Relaxed structures: P3221 SiO2(10-10) on P42/nmc HfO2(100)

3 cells of SiO2(10-10) on 4 of HfO2(100), with [0001] along [001]; the film is strained by −2.5% and −4.3% in the plane and +2.1% along its normal. The learned potential PET-MAD placed the film on the substrate, for up to three pairs of terminations. DFT then relaxed up to 6 Å on each side of the interface, with the rest of the substrate held and the rest of the film rigid, and the same atoms of each slab alone.

The interface (44 Hf, 178 O and 45 Si atoms), relaxed in r2SCAN+rVV10:
267
Lattice="0 5.1523 0 -14.2569 0 0 0 0 56" pbc="T T F"
O -12.475 0.911 7.182
O -8.911 0.911 7.182
O -5.346 0.911 7.182
O -1.782 0.911 7.182
O -12.476 3.343 7.248
O -8.912 3.343 7.248
O -5.348 3.343 7.248
O -1.783 3.343 7.248
Hf -10.693 2.046 7.522
Hf -7.129 2.046 7.522
Hf -3.565 2.046 7.522
Hf -0.001 2.046 7.522
Hf -12.475 4.676 8.787
Hf -8.91 4.676 8.787
Hf -5.346 4.676 8.787
Hf -1.782 4.676 8.787
O -10.692 0.693 9.034
O -7.127 0.693 9.034
O -3.563 0.693 9.034
O 0.001 0.693 9.034
O -10.694 3.313 9.081
O -7.129 3.313 9.081
O -3.565 3.313 9.081
O -0.001 3.313 9.081
O -12.476 4.135 10.848
O -8.912 4.135 10.848
O -5.348 4.135 10.848
O -1.784 4.135 10.848
O -12.474 1.568 11.004
O -8.91 1.568 11.004
O -5.346 1.568 11.004
O -1.782 1.568 11.004
Hf -14.255 2.522 11.014
Hf -10.691 2.522 11.014
Hf -7.126 2.522 11.014
Hf -3.562 2.522 11.014
Hf -12.475 0 12.687
Hf -8.911 0 12.687
Hf -5.346 0 12.687
Hf -1.782 0 12.687
O -10.693 1.038 12.687
O -7.128 1.038 12.687
O -3.564 1.038 12.687
O 0 1.038 12.687
O -10.693 3.615 12.687
O -7.128 3.615 12.687
O -3.564 3.615 12.687
O 0 3.615 12.687
O -12.475 1.538 14.469
O -8.911 1.538 14.469
O -5.346 1.538 14.469
O -1.782 1.538 14.469
Hf -10.693 2.576 14.469
Hf -7.128 2.576 14.469
Hf -3.564 2.576 14.469
Hf 0 2.576 14.469
O -12.475 4.114 14.469
O -8.911 4.114 14.469
O -5.346 4.114 14.469
O -1.782 4.114 14.469
Hf -12.475 0 16.251
Hf -8.911 0 16.251
Hf -5.346 0 16.251
Hf -1.782 0 16.251
O -10.693 1.038 16.251
O -7.128 1.038 16.251
O -3.564 1.038 16.251
O 0 1.038 16.251
O -10.693 3.615 16.251
O -7.128 3.615 16.251
O -3.564 3.615 16.251
O 0 3.615 16.251
O -12.475 1.538 18.033
O -8.911 1.538 18.033
O -5.346 1.538 18.033
O -1.782 1.538 18.033
Hf -10.693 2.576 18.033
Hf -7.128 2.576 18.033
Hf -3.564 2.576 18.033
Hf 0 2.576 18.033
O -12.475 4.114 18.033
O -8.911 4.114 18.033
O -5.346 4.114 18.033
O -1.782 4.114 18.033
Hf -12.475 0 19.815
Hf -8.911 0 19.815
Hf -5.346 0 19.815
Hf -1.782 0 19.815
O -10.693 1.038 19.815
O -7.128 1.038 19.815
O -3.564 1.038 19.815
O 0 1.038 19.815
O -10.693 3.615 19.815
O -7.128 3.615 19.815
O -3.564 3.615 19.815
O 0 3.615 19.815
O -8.828 1.488 21.58
O -1.881 1.536 21.559
Hf -10.65 2.583 21.634
Hf -7.116 2.608 21.564
Hf -3.553 2.609 21.563
O -12.602 4.134 21.55
O -8.811 4.06 21.593
O -5.349 4.117 21.553
O -1.807 4.091 21.639
O -12.425 1.56 21.721
Hf -14.247 2.608 21.686
O -5.337 1.491 21.855
O -10.759 3.927 23.161
O -3.685 3.639 23.34
O -6.995 3.663 23.327
Hf -12.581 0.065 23.448
O -0.271 1.137 23.381
O -14.196 3.77 23.418
Hf -8.902 5.012 23.408
Hf -5.332 5.005 23.439
Hf -1.8 4.986 23.483
O -10.332 1.325 23.577
O -7.173 1.017 23.98
O -3.533 0.996 24.03
O -12.563 1.704 24.681
O -8.924 3.674 24.931
O -1.826 3.698 25.046
Hf -10.868 2.777 25.051
O -12.313 4.213 25.136
O -5.333 3.873 25.203
Hf -7.023 2.692 25.278
Hf -3.632 2.678 25.337
Hf -14.121 2.768 25.35
O -5.475 1.511 26.176
O -1.03 1.358 26.269
O -10.509 1.61 26.54
O -7.609 2.893 27.115
O -13.33 3.105 27.11
O -3.244 2.959 27.205
O -8.693 0.13 27.509
O -3.813 0.299 27.638
Si -5.297 0.916 27.719
O -13.354 0.476 27.815
Si -10.177 0.692 27.807
Si -0.658 0.889 27.794
O -11.101 4.502 27.965
Si -7.73 4.142 28.122
Si -12.698 4.191 28.119
Si -2.988 4.185 28.214
O -1.463 4.691 28.206
O -6.289 4.878 28.176
O -5.373 2.034 28.888
O -0.836 1.961 29.001
O -10.225 1.654 29.105
O -8.357 3.618 29.513
O -13.055 3.647 29.601
O -3.506 3.744 29.677
Si -9.264 2.424 30.149
Si -14.055 2.484 30.138
Si -4.479 2.531 30.145
O -13.105 1.313 30.722
O -8.24 1.326 30.725
O -3.564 1.336 30.721
O -10.174 3.041 31.328
O -0.709 3.047 31.341
O -5.457 3.059 31.314
O -10.988 0.292 31.919
O -6.213 0.307 31.943
O -1.477 0.301 31.927
Si -12.505 0.795 32.12
Si -7.728 0.788 32.142
Si -2.991 0.794 32.126
Si -10.118 4.195 32.461
Si -5.366 4.195 32.461
Si -0.614 4.195 32.461
O -13.363 4.7 32.671
O -8.611 4.7 32.671
O -3.858 4.7 32.671
O -12.553 1.943 33.257
O -7.801 1.943 33.257
O -3.049 1.943 33.257
O -10.671 3.659 33.871
O -5.919 3.659 33.871
O -1.167 3.659 33.871
Si -11.624 2.494 34.449
Si -6.872 2.494 34.449
Si -2.12 2.494 34.449
O -10.676 1.324 35.028
O -5.924 1.324 35.028
O -1.172 1.324 35.028
O -12.552 3.047 35.64
O -7.799 3.047 35.64
O -3.047 3.047 35.64
O -13.365 0.287 36.229
O -8.612 0.287 36.229
O -3.86 0.287 36.229
Si -10.12 0.792 36.438
Si -5.368 0.792 36.438
Si -0.616 0.792 36.438
Si -12.494 4.195 36.771
Si -7.742 4.195 36.771
Si -2.99 4.195 36.771
O -10.987 4.7 36.981
O -6.235 4.7 36.981
O -1.482 4.7 36.981
O -10.177 1.943 37.567
O -5.425 1.943 37.567
O -0.673 1.943 37.567
O -13.047 3.659 38.18
O -8.295 3.659 38.18
O -3.543 3.659 38.18
Si -14 2.494 38.758
Si -9.248 2.494 38.758
Si -4.496 2.494 38.758
O -13.052 1.324 39.338
O -8.3 1.324 39.338
O -3.548 1.324 39.338
O -10.175 3.047 39.95
O -5.423 3.047 39.95
O -0.671 3.047 39.95
O -10.988 0.287 40.539
O -6.236 0.287 40.539
O -1.484 0.287 40.539
Si -12.496 0.792 40.748
Si -7.744 0.792 40.748
Si -2.992 0.792 40.748
Si -10.118 4.195 41.081
Si -5.366 4.195 41.081
Si -0.614 4.195 41.081
O -13.363 4.7 41.29
O -8.611 4.7 41.29
O -3.858 4.7 41.29
O -12.553 1.943 41.877
O -7.801 1.943 41.877
O -3.049 1.943 41.877
O -10.67 3.663 42.494
O -5.917 3.663 42.494
O -1.165 3.663 42.494
Si -11.642 2.514 43.068
Si -6.89 2.514 43.068
Si -2.138 2.514 43.068
O -10.712 1.339 43.678
O -5.96 1.339 43.678
O -1.208 1.339 43.678
O -12.589 3.107 44.232
O -7.837 3.107 44.232
O -3.084 3.107 44.232
O -13.381 0.347 44.962
O -8.629 0.347 44.962
O -3.877 0.347 44.962
Si -10.159 0.829 45.095
Si -5.407 0.829 45.095
Si -0.655 0.829 45.095
Si -12.515 4.208 45.404
Si -7.763 4.208 45.404
Si -3.011 4.208 45.404
O -11.008 4.719 45.634
O -6.256 4.719 45.634
O -1.503 4.719 45.634
O -10.249 2.02 46.19
O -5.497 2.02 46.19
O -0.744 2.02 46.19
O -13.045 3.602 46.804
O -8.293 3.602 46.804
O -3.54 3.602 46.804
Si -14.041 2.496 47.405
Si -9.289 2.496 47.405
Si -4.537 2.496 47.405
O -14.02 1.912 48.789
O -9.267 1.912 48.789
O -4.515 1.912 48.789

The strained slab of P3221 SiO2(10-10) alone (90 O and 45 Si atoms), relaxed in r2SCAN+rVV10:
135
Lattice="0 5.1523 0 -14.2569 0 0 0 0 35.84" pbc="T T F"
O -3.311 3.273 6.971
O -9.195 4.378 7.303
O -14.251 2.483 7.445
O -4.954 0.313 7.453
O -14.036 5.137 7.573
O -7.303 2.17 7.722
O -2.353 0.534 7.806
Si -3.573 4.517 7.824
Si -0.878 1.134 7.991
O -11.755 3.942 8.041
Si -7.976 3.582 8.119
Si -13.466 3.752 8.107
Si -6.154 0.97 8.264
Si -10.336 4.527 8.479
O -7.089 4.793 8.684
O -9.303 3.249 9.303
O -10.302 0.768 9.386
O -5.595 1.761 9.517
O -3.904 3.935 9.475
O -0.848 1.4 9.594
O -13.593 3.602 9.717
Si -4.487 2.657 10.279
Si -9.675 1.978 10.391
Si -14.186 2.317 10.496
O -8.322 1.348 10.962
O -12.927 1.406 10.97
O -3.445 1.582 10.953
O -5.435 3.108 11.542
O -10.308 2.954 11.555
O -0.719 2.907 11.748
O -10.962 0.296 12.137
O -1.495 0.262 12.129
O -6.222 0.323 12.181
Si -3.005 0.834 12.312
Si -12.493 0.795 12.376
Si -7.719 0.802 12.37
Si -10.117 4.197 12.692
Si -5.365 4.197 12.692
Si -0.613 4.197 12.692
O -13.362 4.702 12.902
O -8.61 4.702 12.902
O -3.857 4.702 12.902
O -12.552 1.944 13.488
O -7.8 1.944 13.488
O -3.048 1.944 13.488
O -10.67 3.661 14.102
O -5.918 3.661 14.102
O -1.166 3.661 14.102
Si -11.623 2.495 14.68
Si -6.871 2.495 14.68
Si -2.119 2.495 14.68
O -10.675 1.326 15.259
O -5.923 1.326 15.259
O -1.171 1.326 15.259
O -12.55 3.049 15.872
O -7.798 3.049 15.872
O -3.046 3.049 15.872
O -13.364 0.288 16.461
O -8.611 0.288 16.461
O -3.859 0.288 16.461
Si -10.119 0.794 16.669
Si -5.367 0.794 16.669
Si -0.614 0.794 16.669
Si -12.493 4.197 17.002
Si -7.741 4.197 17.002
Si -2.989 4.197 17.002
O -10.986 4.702 17.212
O -6.234 4.702 17.212
O -1.481 4.702 17.212
O -10.176 1.944 17.798
O -5.424 1.944 17.798
O -0.672 1.944 17.798
O -13.046 3.661 18.412
O -8.294 3.661 18.412
O -3.542 3.661 18.412
Si -13.999 2.495 18.99
Si -9.247 2.495 18.99
Si -4.495 2.495 18.99
O -13.051 1.326 19.569
O -8.299 1.326 19.569
O -3.547 1.326 19.569
O -10.174 3.049 20.181
O -5.422 3.049 20.181
O -0.67 3.049 20.181
O -10.987 0.288 20.77
O -6.235 0.288 20.77
O -1.483 0.288 20.77
Si -12.495 0.794 20.979
Si -7.743 0.794 20.979
Si -2.99 0.794 20.979
Si -10.117 4.197 21.312
Si -5.365 4.197 21.312
Si -0.613 4.197 21.312
O -13.362 4.702 21.522
O -8.61 4.702 21.522
O -3.857 4.702 21.522
O -12.552 1.944 22.108
O -7.8 1.944 22.108
O -3.048 1.944 22.108
O -10.669 3.664 22.725
O -5.916 3.664 22.725
O -1.164 3.664 22.725
Si -11.641 2.516 23.299
Si -6.889 2.516 23.299
Si -2.137 2.516 23.299
O -10.711 1.341 23.909
O -5.959 1.341 23.909
O -1.206 1.341 23.909
O -12.588 3.109 24.463
O -7.836 3.109 24.463
O -3.083 3.109 24.463
O -13.38 0.348 25.194
O -8.628 0.348 25.194
O -3.876 0.348 25.194
Si -10.158 0.831 25.326
Si -5.406 0.831 25.326
Si -0.654 0.831 25.326
Si -12.514 4.21 25.635
Si -7.762 4.21 25.635
Si -3.01 4.21 25.635
O -11.007 4.721 25.865
O -6.255 4.721 25.865
O -1.502 4.721 25.865
O -10.248 2.021 26.422
O -5.496 2.021 26.422
O -0.743 2.021 26.422
O -13.044 3.604 27.035
O -8.291 3.604 27.035
O -3.539 3.604 27.035
Si -14.04 2.498 27.636
Si -9.288 2.498 27.636
Si -4.536 2.498 27.636
O -14.019 1.914 29.02
O -9.266 1.914 29.02
O -4.514 1.914 29.02

The interface (44 Hf, 178 O and 45 Si atoms), relaxed in r2SCAN+rVV10:
267
Lattice="0 5.1523 0 -14.2569 0 0 0 0 53.76" pbc="T T F"
O -12.475 0.911 6.967
O -8.911 0.911 6.967
O -5.346 0.911 6.967
O -1.782 0.911 6.967
O -12.476 3.343 7.032
O -8.912 3.343 7.032
O -5.348 3.343 7.032
O -1.783 3.343 7.032
Hf -10.693 2.046 7.307
Hf -7.129 2.046 7.307
Hf -3.565 2.046 7.307
Hf -0.001 2.046 7.307
Hf -12.475 4.676 8.572
Hf -8.91 4.676 8.572
Hf -5.346 4.676 8.572
Hf -1.782 4.676 8.572
O -10.692 0.693 8.819
O -7.127 0.693 8.819
O -3.563 0.693 8.819
O 0.001 0.693 8.819
O -10.694 3.313 8.866
O -7.129 3.313 8.866
O -3.565 3.313 8.866
O -0.001 3.313 8.866
O -12.476 4.135 10.632
O -8.912 4.135 10.632
O -5.348 4.135 10.632
O -1.784 4.135 10.632
O -12.474 1.568 10.788
O -8.91 1.568 10.788
O -5.346 1.568 10.788
O -1.782 1.568 10.788
Hf -14.255 2.522 10.798
Hf -10.691 2.522 10.798
Hf -7.126 2.522 10.798
Hf -3.562 2.522 10.798
Hf -12.475 0 12.472
Hf -8.911 0 12.472
Hf -5.346 0 12.472
Hf -1.782 0 12.472
O -10.693 1.038 12.472
O -7.128 1.038 12.472
O -3.564 1.038 12.472
O 0 1.038 12.472
O -10.693 3.615 12.472
O -7.128 3.615 12.472
O -3.564 3.615 12.472
O 0 3.615 12.472
O -12.475 1.538 14.254
O -8.911 1.538 14.254
O -5.346 1.538 14.254
O -1.782 1.538 14.254
Hf -10.693 2.576 14.254
Hf -7.128 2.576 14.254
Hf -3.564 2.576 14.254
Hf 0 2.576 14.254
O -12.475 4.114 14.254
O -8.911 4.114 14.254
O -5.346 4.114 14.254
O -1.782 4.114 14.254
Hf -12.475 0 16.036
Hf -8.911 0 16.036
Hf -5.346 0 16.036
Hf -1.782 0 16.036
O -10.693 1.038 16.036
O -7.128 1.038 16.036
O -3.564 1.038 16.036
O 0 1.038 16.036
O -10.693 3.615 16.036
O -7.128 3.615 16.036
O -3.564 3.615 16.036
O 0 3.615 16.036
O -12.475 1.538 17.818
O -8.911 1.538 17.818
O -5.346 1.538 17.818
O -1.782 1.538 17.818
Hf -10.693 2.576 17.818
Hf -7.128 2.576 17.818
Hf -3.564 2.576 17.818
Hf 0 2.576 17.818
O -12.475 4.114 17.818
O -8.911 4.114 17.818
O -5.346 4.114 17.818
O -1.782 4.114 17.818
Hf -12.475 0 19.6
Hf -8.911 0 19.6
Hf -5.346 0 19.6
Hf -1.782 0 19.6
O -10.693 1.038 19.6
O -7.128 1.038 19.6
O -3.564 1.038 19.6
O 0 1.038 19.6
O -10.693 3.615 19.6
O -7.128 3.615 19.6
O -3.564 3.615 19.6
O 0 3.615 19.6
O -5.371 1.529 21.258
Hf -7.141 2.539 21.337
Hf -3.619 2.518 21.283
O -12.447 1.584 21.437
O -8.926 1.571 21.363
O -1.786 1.568 21.389
Hf -10.653 2.608 21.407
Hf -0.007 2.602 21.398
O -5.373 4.075 21.373
O -9.002 4.169 21.427
O -1.645 4.174 21.364
O -12.468 4.147 21.475
O -3.64 1.026 23.017
O -3.444 3.603 22.993
O -7.066 0.922 23.086
O 0.001 1.043 23.1
O -7.257 3.503 23.146
Hf -1.831 0.03 23.172
O -10.663 0.859 23.214
Hf -5.337 4.995 23.231
Hf -12.524 0.005 23.283
O -0.09 3.671 23.298
O -10.595 3.52 23.41
Hf -8.807 5.02 23.37
Hf -3.667 2.444 24.636
O -1.812 1.585 24.68
O -5.283 3.714 24.724
O -12.51 1.555 24.829
O -5.237 1.199 24.914
O -8.799 1.453 24.866
Hf -10.602 2.235 24.921
Hf -6.914 2.349 24.851
Hf -0.012 2.489 24.897
O -2.419 4.233 25.075
O -12.791 4.22 25.296
O -8.338 4.166 25.329
O -0.772 3.124 26.648
O -10.823 3.2 26.611
Si -2.026 4.112 26.648
O -6.719 2.916 26.75
Si -12.01 4.261 26.75
Si -7.65 4.218 26.829
O -11.302 0.539 27.127
O -6.794 0.396 27.183
O -1.739 0.421 27.247
O -3.356 3.429 27.35
O -12.975 3.901 27.993
O -8.632 3.982 28.091
O -4.596 1.385 28.312
O -9.222 1.459 28.433
O -13.951 1.466 28.522
Si -10.721 0.937 28.614
Si -6.148 0.983 28.556
Si -1.205 0.95 28.674
Si -3.642 2.609 28.762
Si -13.048 2.692 29.063
Si -8.422 2.709 29.067
O -2.189 2.087 29.24
O -11.576 2.114 29.298
O -6.905 2.223 29.26
O -1.284 4.847 29.681
O -10.8 4.857 29.656
O -6.214 4.991 29.708
O -4.254 3.379 30.036
O -8.971 3.132 30.512
O -13.647 3.197 30.462
Si -5.231 4.407 30.837
Si -9.922 4.364 30.915
Si -0.397 4.361 30.927
O -13.76 0.429 31.469
O -9.003 0.411 31.469
O -4.26 0.392 31.47
O -10.875 3.832 32.082
O -6.123 3.832 32.082
O -1.37 3.832 32.082
O -11.688 1.439 32.671
O -6.936 1.439 32.671
O -2.183 1.439 32.671
Si -13.196 0.934 32.88
Si -8.443 0.934 32.88
Si -3.691 0.934 32.88
Si -10.818 2.683 33.212
Si -6.066 2.683 33.212
Si -1.313 2.683 33.212
O -14.063 2.178 33.422
O -9.31 2.178 33.422
O -4.558 2.178 33.422
O -13.253 4.936 34.008
O -8.501 4.936 34.008
O -3.748 4.936 34.008
O -11.371 3.22 34.622
O -6.618 3.22 34.622
O -1.866 3.22 34.622
Si -12.324 4.385 35.2
Si -7.571 4.385 35.2
Si -2.819 4.385 35.2
O -11.376 0.402 35.779
O -6.623 0.402 35.779
O -1.871 0.402 35.779
O -13.251 3.832 36.392
O -8.499 3.832 36.392
O -3.746 3.832 36.392
O -14.064 1.439 36.981
O -9.312 1.439 36.981
O -4.559 1.439 36.981
Si -10.82 0.934 37.189
Si -6.067 0.934 37.189
Si -1.315 0.934 37.189
Si -13.194 2.683 37.522
Si -8.442 2.683 37.522
Si -3.689 2.683 37.522
O -11.686 2.178 37.732
O -6.934 2.178 37.732
O -2.182 2.178 37.732
O -10.877 4.936 38.318
O -6.125 4.936 38.318
O -1.372 4.936 38.318
O -13.747 3.22 38.932
O -8.995 3.22 38.932
O -4.242 3.22 38.932
Si -9.948 4.385 39.51
Si -5.195 4.385 39.51
Si -0.443 4.385 39.51
O -13.752 0.402 40.089
O -9 0.402 40.089
O -4.247 0.402 40.089
O -10.875 3.832 40.702
O -6.123 3.832 40.702
O -1.37 3.832 40.702
O -11.688 1.439 41.29
O -6.936 1.439 41.29
O -2.183 1.439 41.29
Si -13.196 0.934 41.499
Si -8.443 0.934 41.499
Si -3.691 0.934 41.499
Si -10.809 2.708 41.839
Si -6.057 2.708 41.839
Si -1.304 2.708 41.839
O -14.063 2.166 42.062
O -9.31 2.166 42.062
O -4.558 2.166 42.062
O -13.347 4.857 42.561
O -8.595 4.857 42.561
O -3.843 4.857 42.561
O -11.256 3.427 43.21
O -6.503 3.427 43.21
O -1.751 3.427 43.21
Si -12.527 4.226 43.808
Si -7.775 4.226 43.808
Si -3.022 4.226 43.808
O -12.206 0.472 44.669
O -7.453 0.472 44.669
O -2.701 0.472 44.669
O -13.243 3.138 44.745
O -8.491 3.138 44.745
O -3.739 3.138 44.745
Si -13.16 1.732 45.516
Si -8.408 1.732 45.516
Si -3.656 1.732 45.516
O -9.882 1.192 45.612
O -5.129 1.192 45.612
O -0.377 1.192 45.612
Si -11.142 0.375 46.219
Si -6.39 0.375 46.219
Si -1.638 0.375 46.219
O -10.995 4.067 46.615
O -6.242 4.067 46.615
O -1.49 4.067 46.615
O -12.206 1.504 46.791
O -7.454 1.504 46.791
O -2.702 1.504 46.791

The strained slab of P3221 SiO2(10-10) alone (90 O and 45 Si atoms), relaxed in r2SCAN+rVV10:
135
Lattice="0 5.1523 0 -14.2569 0 0 0 0 35.84" pbc="T T F"
O -13.697 0.425 7.435
O -4.164 0.354 7.39
O -8.943 0.456 7.442
Si -3.459 5.032 8.628
Si -8.235 5.062 8.648
Si -12.989 5.055 8.651
O -11.539 0.327 9.228
O -6.783 0.325 9.227
O -2.027 0.346 9.215
O -13.5 3.85 9.607
O -8.744 3.844 9.59
O -3.964 3.85 9.613
O -14.087 1.394 10.312
O -9.337 1.391 10.31
O -4.586 1.4 10.3
Si -10.905 0.988 10.537
Si -6.15 0.99 10.535
Si -1.397 0.984 10.537
Si -8.527 2.755 10.742
Si -3.768 2.749 10.755
Si -13.275 2.754 10.751
O -11.726 2.333 10.915
O -6.979 2.33 10.915
O -2.223 2.319 10.938
O -10.98 5.109 11.775
O -6.22 5.109 11.772
O -1.466 5.088 11.762
O -13.841 3.266 12.171
O -9.099 3.275 12.155
O -4.348 3.266 12.167
Si -9.989 4.434 12.848
Si -5.235 4.433 12.85
Si -0.48 4.428 12.849
O -13.738 0.397 13.44
O -8.983 0.396 13.44
O -4.228 0.395 13.439
O -10.869 3.831 14.052
O -6.116 3.831 14.052
O -1.364 3.831 14.052
O -11.682 1.439 14.641
O -6.929 1.439 14.641
O -2.177 1.439 14.641
Si -13.19 0.933 14.85
Si -8.437 0.933 14.85
Si -3.685 0.933 14.85
Si -10.812 2.683 15.183
Si -6.059 2.683 15.183
Si -1.307 2.683 15.183
O -14.056 2.178 15.393
O -9.304 2.178 15.393
O -4.552 2.178 15.393
O -13.247 4.935 15.979
O -8.494 4.935 15.979
O -3.742 4.935 15.979
O -11.365 3.219 16.592
O -6.612 3.219 16.592
O -1.86 3.219 16.592
Si -12.318 4.384 17.17
Si -7.565 4.384 17.17
Si -2.813 4.384 17.17
O -11.37 0.402 17.75
O -6.617 0.402 17.75
O -1.865 0.402 17.75
O -13.245 3.831 18.362
O -8.492 3.831 18.362
O -3.74 3.831 18.362
O -14.058 1.439 18.951
O -9.306 1.439 18.951
O -4.553 1.439 18.951
Si -10.813 0.933 19.16
Si -6.061 0.933 19.16
Si -1.309 0.933 19.16
Si -13.188 2.683 19.493
Si -8.435 2.683 19.493
Si -3.683 2.683 19.493
O -11.68 2.178 19.702
O -6.928 2.178 19.702
O -2.176 2.178 19.702
O -10.871 4.935 20.288
O -6.118 4.935 20.288
O -1.366 4.935 20.288
O -13.741 3.219 20.902
O -8.988 3.219 20.902
O -4.236 3.219 20.902
Si -9.941 4.384 21.48
Si -5.189 4.384 21.48
Si -0.437 4.384 21.48
O -13.746 0.402 22.059
O -8.993 0.402 22.059
O -4.241 0.402 22.059
O -10.869 3.831 22.672
O -6.116 3.831 22.672
O -1.364 3.831 22.672
O -11.682 1.439 23.261
O -6.929 1.439 23.261
O -2.177 1.439 23.261
Si -13.19 0.933 23.47
Si -8.437 0.933 23.47
Si -3.685 0.933 23.47
Si -10.803 2.708 23.809
Si -6.05 2.708 23.809
Si -1.298 2.708 23.809
O -14.057 2.165 24.032
O -9.304 2.165 24.032
O -4.552 2.165 24.032
O -13.341 4.856 24.531
O -8.589 4.856 24.531
O -3.836 4.856 24.531
O -11.25 3.426 25.18
O -6.497 3.426 25.18
O -1.745 3.426 25.18
Si -12.521 4.225 25.778
Si -7.769 4.225 25.778
Si -3.016 4.225 25.778
O -12.199 0.471 26.639
O -7.447 0.471 26.639
O -2.695 0.471 26.639
O -13.237 3.138 26.715
O -8.485 3.138 26.715
O -3.733 3.138 26.715
Si -13.154 1.731 27.487
Si -8.402 1.731 27.487
Si -3.649 1.731 27.487
O -9.875 1.192 27.583
O -5.123 1.192 27.583
O -0.371 1.192 27.583
Si -11.136 0.375 28.189
Si -6.384 0.375 28.189
Si -1.632 0.375 28.189
O -10.988 4.066 28.586
O -6.236 4.066 28.586
O -1.484 4.066 28.586
O -12.2 1.504 28.761
O -7.448 1.504 28.761
O -2.696 1.504 28.761
